Relaxed crystal structures

Hf4Zr3N (I4/mmm), relaxed in r2SCAN:
{"group": "I4/mmm", "cell": {"a": 3.264, "c": 30.347}, "sites": [["Hf", "4e", 0, 0, 0.2845], ["Hf", "4e", 0, 0, 0.4275], ["Zr", "2a", 0, 0, 0], ["Zr", "4e", 0, 0, 0.1425], ["N", "2b", 0, 0, 0.5]]}

Hf4Zr3N (P6322), relaxed in r2SCAN:
{"group": "P6_322", "cell": {"a": 5.579, "c": 36.131}, "sites": [["Zr", "6g", 0.3334, 0, 0], ["Zr", "12i", 0.6663, -0.001, 0.0721], ["Hf", "12i", 0.3393, 0.0063, 0.1428], ["Hf", "12i", 0.6535, 0.0004, 0.2143], ["N", "2c", "1/3", "2/3", 0.25], ["N", "4f", "2/3", "1/3", 0.1784]]}

Hf4Zr3N (Cmc21), relaxed in r2SCAN:
{"group": "Cmc2_1", "cell": {"a": 3.163, "b": 199.558, "c": 5.069}, "sites": [["Zr", "4a", 0, 0.0036, 0.2503], ["Hf", "4a", 0, 0.5108, 0.7503], ["Zr", "4a", 0, 0.018, 0.2503], ["Zr", "4a", 0, 0.0252, 0.7503], ["Hf", "4a", 0, 0.5324, 0.2503], ["Zr", "4a", 0, 0.0396, 0.7503], ["Zr", "4a", 0, 0.0468, 0.2503], ["Hf", "4a", 0, 0.554, 0.7503], ["Zr", "4a", 0, 0.0612, 0.2504], ["Zr", "4a", 0, 0.0684, 0.7505], ["Hf", "4a", 0, 0.5755, 0.2505], ["Zr", "4a", 0, 0.0827, 0.7507], ["Zr", "4a", 0, 0.0899, 0.2507], ["Hf", "4a", 0, 0.5971, 0.7508], ["Zr", "4a", 0, 0.1043, 0.2507], ["Zr", "4a", 0, 0.1115, 0.7506], ["Hf", "4a", 0, 0.6187, 0.2507], ["Zr", "4a", 0, 0.1259, 0.7507], ["Zr", "4a", 0, 0.1331, 0.25], ["Hf", "4a", 0, 0.6403, 0.749], ["Zr", "4a", 0, 0.1475, 0.2507], ["Zr", "4a", 0, 0.1546, 0.7523], ["Hf", "4a", 0, 0.6623, 0.2552], ["Hf", "4a", 0, 0.1686, 0.7461], ["Hf", "4a", 0, 0.1772, 0.2529], ["Hf", "4a", 0, 0.6824, 0.7457], ["Hf", "4a", 0, 0.6914, 0.2396], ["Hf", "4a", 0, 0.1962, 0.7424], ["Hf", "4a", 0, 0.2055, 0.2572], ["Hf", "4a", 0, 0.7101, 0.7586], ["Hf", "4a", 0, 0.7196, 0.2379], ["Hf", "4a", 0, 0.2242, 0.738], ["Hf", "4a", 0, 0.2337, 0.2588], ["Hf", "4a", 0, 0.7382, 0.7581], ["Hf", "4a", 0, 0.7477, 0.2383], ["N", "4a", 0, 0.1867, -0.0035], ["N", "4a", 0, 0.7009, 0.4971], ["N", "4a", 0, 0.2149, -0.0011], ["N", "4a", 0, 0.7289, 0.4985], ["N", "4a", 0, 0.243, -0.0019]]}

Hf4Zr3N (P63/m), relaxed in r2SCAN:
{"group": "P6_3/m", "cell": {"a": 13.303, "c": 6.31}, "sites": [["Zr", "2a", 0, 0, 0.25], ["Hf", "6h", 0.4203, 0.1514, 0.25], ["Hf", "6h", 0.288, 0.4139, 0.25], ["Hf", "12i", 0.2371, 0.1889, -0.0039], ["Zr", "12i", 0.483, 0.3857, -0.0026], ["Zr", "4f", "1/3", "2/3", 0.0014], ["N", "6h", 0.3559, 0.2833, 0.25]]}

Hf4Zr3N (C2), relaxed in r2SCAN:
{"group": "C2", "cell": {"a": 99.827, "b": 5.093, "c": 6.348, "beta": 91.7}, "sites": [["Hf", "2a", 0, 0, 0], ["Hf", "2b", 0, -0.0009, 0.5], ["Zr", "4c", 0.0144, 0.4992, 0.2563], ["Zr", "4c", 0.0143, 0.4994, 0.7571], ["Zr", "4c", 0.0287, -0.0005, 0.2629], ["Zr", "4c", 0.0287, -0.0004, 0.7637], ["Hf", "4c", 0.0431, 0.5002, 0.02], ["Hf", "4c", 0.0432, 0.4989, 0.5202], ["Zr", "4c", 0.0574, -0.0004, 0.2781], ["Zr", "4c", 0.0574, -0.0002, 0.7754], ["Zr", "4c", 0.0716, 0.4975, 0.284], ["Zr", "4c", 0.0716, 0.4977, 0.7826], ["Hf", "4c", 0.086, -0.0053, 0.04], ["Hf", "4c", 0.0876, 0.9786, 0.5409], ["Zr", "4c", 0.1002, 0.5013, 0.2927], ["Zr", "4c", 0.1002, 0.5015, 0.8004], ["Zr", "4c", 0.115, 0.0266, 0.2991], ["Zr", "4c", 0.1151, 0.0267, 0.808], ["Hf", "4c", 0.1314, 0.519, 0.0615], ["Hf", "4c", 0.1276, 0.55, 0.5596], ["Zr", "4c", 0.1432, 0.0295, 0.3163], ["Zr", "4c", 0.1434, 0.0387, 0.8114], ["Zr", "4c", 0.1595, 0.5434, 0.3355], ["Hf", "4c", 0.1608, 0.5561, 0.8387], ["Hf", "4c", 0.1701, 0.0607, 0.0781], ["Hf", "4c", 0.171, 0.0538, 0.5893], ["Hf", "4c", 0.1891, 0.5513, 0.0919], ["Hf", "4c", 0.1886, 0.5574, 0.5991], ["Hf", "4c", 0.1989, 0.0556, 0.3487], ["Hf", "4c", 0.1983, 0.0512, 0.8573], ["Hf", "4c", 0.2167, 0.5503, 0.3575], ["Hf", "4c", 0.2174, 0.5546, 0.8662], ["Hf", "4c", 0.2264, 0.0546, 0.1087], ["Hf", "4c", 0.2269, 0.0502, 0.6165], ["Hf", "4c", 0.2455, 0.5544, 0.1171], ["Hf", "4c", 0.2449, 0.558, 0.6247], ["N", "4c", 0.1076, 0.764, 0.5502], ["N", "4c", 0.1507, 0.3, 0.07], ["N", "4c", 0.1796, 0.8034, 0.8444], ["N", "4c", 0.2078, 0.3037, 0.1038], ["N", "4c", 0.2359, 0.8041, 0.8697]]}

Hf4Zr3N (Pm), relaxed in r2SCAN:
{"group": "Pm", "cell": {"a": 30.206, "b": 6.299, "c": 5.082, "beta": 92.92}, "sites": [["Hf", "1a", 0.005, 0, 0.985], ["Hf", "1b", -0.0008, 0.5, 0.0012], ["Hf", "1b", 0.1489, 0.5, 0.5653], ["Hf", "1a", 0.1381, 0, 0.5951], ["Hf", "1a", 0.2922, 0, 0.1519], ["Hf", "1b", 0.2834, 0.5, 0.1789], ["Hf", "1b", 0.4323, 0.5, 0.7238], ["Hf", "1a", 0.4261, 0, 0.7458], ["Hf", "1a", 0.5749, 0, 0.2953], ["Hf", "1b", 0.5674, 0.5, 0.3193], ["Hf", "1b", 0.7189, 0.5, 0.8674], ["Hf", "1a", 0.7089, 0, 0.8975], ["Hf", "1a", 0.8584, 0, 0.465], ["Hf", "1b", 0.8527, 0.5, 0.481], ["Zr", "2c", 0.0469, 0.2545, 0.5212], ["Zr", "2c", 0.0961, 0.2546, 0.06], ["Zr", "2c", 0.191, 0.245, 0.1011], ["Zr", "2c", 0.2394, 0.2441, 0.637], ["Hf", "2c", 0.3344, 0.2545, 0.6861], ["Hf", "2c", 0.3821, 0.2553, 0.2065], ["Hf", "2c", 0.4767, 0.245, 0.2641], ["Hf", "2c", 0.524, 0.2452, 0.7828], ["Hf", "2c", 0.6189, 0.2557, 0.8368], ["Zr", "2c", 0.6672, 0.2548, 0.3635], ["Zr", "2c", 0.7618, 0.2456, 0.4063], ["Zr", "2c", 0.8107, 0.2457, 0.945], ["Zr", "2c", 0.9055, 0.2499, 0.9778], ["Zr", "2c", 0.9522, 0.2501, 0.4887], ["N", "1a", 0.0715, 0, 0.7906], ["N", "1b", 0.2155, 0.5, 0.3699], ["N", "1a", 0.3586, 0, 0.9464], ["N", "1b", 0.5002, 0.5, 0.5235], ["N", "1a", 0.6422, 0, 0.0936], ["N", "1b", 0.7862, 0.5, 0.6755]]}

Zr7N (P21/m), no spin, relaxed in r2SCAN:
{"group": "P2_1/m", "cell": {"a": 5.123, "b": 6.382, "c": 30.482, "beta": 93}, "sites": [["Zr", "2e", 0.0133, 0.25, 0.4953], ["Zr", "2e", 0.1685, 0.25, 0.7811], ["Zr", "2e", 0.2532, 0.25, 0.0754], ["Zr", "2e", 0.4094, 0.25, 0.3617], ["Zr", "2e", 0.5628, 0.25, 0.6478], ["Zr", "2e", 0.7316, 0.25, 0.9297], ["Zr", "2e", 0.8602, 0.25, 0.2089], ["Zr", "4f", 0.054, 0.0036, 0.5957], ["Zr", "4f", 0.1002, 0.5037, 0.6904], ["Zr", "4f", 0.2095, 0.0028, 0.8823], ["Zr", "4f", 0.2435, 0, 0.9768], ["Zr", "4f", 0.3237, 0.5028, 0.1664], ["Zr", "4f", 0.3679, 0.0036, 0.2611], ["Zr", "4f", 0.4766, 0.5037, 0.4526], ["N", "2e", 0.0573, 0.25, 0.1421], ["N", "2e", 0.2114, 0.25, 0.4285], ["N", "2e", 0.3658, 0.25, 0.7147]]}

Zr7N (P63/m), no spin, relaxed in r2SCAN:
{"group": "P6_3/m", "cell": {"a": 13.421, "c": 6.393}, "sites": [["Zr", "2a", 0, 0, 0.25], ["Zr", "6h", 0.4234, 0.1535, 0.25], ["Zr", "6h", 0.2908, 0.4166, 0.25], ["Zr", "12i", 0.2364, 0.1885, -0.0021], ["Zr", "12i", 0.4819, 0.3849, -0.0022], ["Zr", "4f", "1/3", "2/3", 0.0026], ["N", "6h", 0.3583, 0.2855, 0.25]]}

Hf4Zr3N (P1), relaxed in r2SCAN:
{"group": "P1", "cell": {"a": 29.998, "b": 9.518, "c": 5.116, "alpha": 90, "beta": 94.87, "gamma": 89.99}, "sites": [["Hf", "1a", 0, 0, 0], ["Hf", "1a", 0, 0.333, 0.0004], ["Hf", "1a", 0, 0.6664, 0.0002], ["Zr", "1a", 0.0475, 0.1665, 0.5236], ["Zr", "1a", 0.0475, 0.4997, 0.5244], ["Zr", "1a", 0.0475, 0.8333, 0.5233], ["Zr", "1a", 0.0952, 0.1665, 0.0478], ["Zr", "1a", 0.0955, 0.4996, 0.0476], ["Zr", "1a", 0.0955, 0.8334, 0.0481], ["Hf", "1a", 0.1444, -0.0009, 0.571], ["Hf", "1a", 0.1444, 0.3336, 0.5735], ["Hf", "1a", 0.1447, 0.6665, 0.5721], ["Zr", "1a", 0.1886, 0.1665, 0.0941], ["Zr", "1a", 0.1893, 0.4995, 0.0909], ["Zr", "1a", 0.1891, 0.8331, 0.0984], ["Zr", "1a", 0.2428, 0.1665, 0.6213], ["Zr", "1a", 0.247, 0.4998, 0.6137], ["Zr", "1a", 0.2469, 0.833, 0.6321], ["Zr", "1a", 0.2824, -0.0012, 0.1448], ["Zr", "1a", 0.2825, 0.3344, 0.1367], ["Zr", "1a", 0.284, 0.6665, 0.1417], ["Hf", "1a", 0.3438, -0.0043, 0.6632], ["Hf", "1a", 0.344, 0.3357, 0.6777], ["Hf", "1a", 0.3398, 0.6663, 0.6699], ["Hf", "1a", 0.3789, 0.1663, 0.1912], ["Hf", "1a", 0.3749, 0.4947, 0.194], ["Hf", "1a", 0.3751, 0.8381, 0.1778], ["Hf", "1a", 0.4351, 0.1646, 0.7195], ["Hf", "1a", 0.4388, 0.495, 0.7184], ["Hf", "1a", 0.4369, 0.8353, 0.7248], ["Hf", "1a", 0.4686, -0.0029, 0.233], ["Hf", "1a", 0.4685, 0.3375, 0.2335], ["Hf", "1a", 0.4712, 0.6644, 0.2316], ["Hf", "1a", 0.5325, -0.0027, 0.7679], ["Hf", "1a", 0.5327, 0.3376, 0.7672], ["Hf", "1a", 0.5297, 0.6645, 0.7694], ["Hf", "1a", 0.566, 0.1646, 0.2811], ["Hf", "1a", 0.5622, 0.495, 0.2822], ["Hf", "1a", 0.5641, 0.8354, 0.2762], ["Hf", "1a", 0.6226, 0.1664, 0.8096], ["Hf", "1a", 0.6261, 0.4949, 0.8077], ["Hf", "1a", 0.6259, 0.838, 0.822], ["Hf", "1a", 0.6572, -0.0049, 0.3374], ["Hf", "1a", 0.657, 0.3363, 0.3235], ["Hf", "1a", 0.6611, 0.6664, 0.3309], ["Hf", "1a", 0.7181, -0.0016, 0.8571], ["Hf", "1a", 0.718, 0.3348, 0.8621], ["Hf", "1a", 0.7164, 0.6665, 0.8588], ["Zr", "1a", 0.7566, 0.1663, 0.3788], ["Zr", "1a", 0.7534, 0.4999, 0.3847], ["Zr", "1a", 0.7535, 0.8328, 0.3703], ["Zr", "1a", 0.8105, 0.1666, 0.9059], ["Zr", "1a", 0.8105, 0.4997, 0.9109], ["Zr", "1a", 0.8107, 0.8332, 0.8999], ["Hf", "1a", 0.8558, -0.0007, 0.4292], ["Hf", "1a", 0.8558, 0.3336, 0.4271], ["Hf", "1a", 0.8555, 0.6666, 0.4284], ["Zr", "1a", 0.9044, 0.1665, 0.9524], ["Zr", "1a", 0.9044, 0.4998, 0.9519], ["Zr", "1a", 0.9045, 0.8333, 0.9532], ["Zr", "1a", 0.9523, 0.1665, 0.4766], ["Zr", "1a", 0.9524, 0.4997, 0.4754], ["Zr", "1a", 0.9525, 0.8334, 0.4775], ["N", "1a", 0.3123, 0.4964, 0.4096], ["N", "1a", 0.312, 0.8367, 0.9018], ["N", "1a", 0.4072, -0.0043, 0.4534], ["N", "1a", 0.4067, 0.3347, 0.9527], ["N", "1a", 0.5005, 0.5, 0.5005], ["N", "1a", 0.5938, -0.004, 0.5475], ["N", "1a", 0.5945, 0.3345, 0.048], ["N", "1a", 0.6888, 0.4969, 0.5954], ["N", "1a", 0.689, 0.8362, 0.0947]]}

HfZr2 (P63/mmc), relaxed in r2SCAN:
{"group": "P6_3/mmc", "cell": {"a": 3.227, "c": 15.367}, "sites": [["Hf", "2c", "1/3", "2/3", 0.25], ["Zr", "4f", "1/3", "2/3", 0.5851]]}

Hf4Zr3N (P6322), relaxed in PBEsol:
{"group": "P6_322", "cell": {"a": 5.536, "c": 35.607}, "sites": [["Zr", "6g", 0.3467, 0, 0], ["Zr", "12i", 0.6665, 0.0051, 0.0732], ["Hf", "12i", 0.3334, 0.0005, 0.1445], ["Hf", "12i", 0.6612, -0.0056, 0.2141], ["N", "2c", "1/3", "2/3", 0.25], ["N", "4f", "2/3", "1/3", 0.0369]]}

Hf4Zr3N (C2), relaxed in r2SCAN:
{"group": "C2", "cell": {"a": 10.763, "b": 5.592, "c": 11.014, "beta": 100.4}, "sites": [["Hf", "4c", 0.068, 0, 0.1411], ["Hf", "4c", 0.0705, 0.1609, 0.6476], ["Hf", "4c", 0.1443, 0.5019, 0.2869], ["Hf", "4c", 0.2136, 0.1697, 0.9306], ["Zr", "2a", 0, 0.4994, 0], ["Zr", "2b", 0, 0.6786, 0.5], ["Zr", "4c", 0.1421, 0.6729, 0.7861], ["Zr", "4c", 0.2154, 0.0128, 0.4338], ["N", "4c", 0.1795, 0.8395, 0.6108]]}
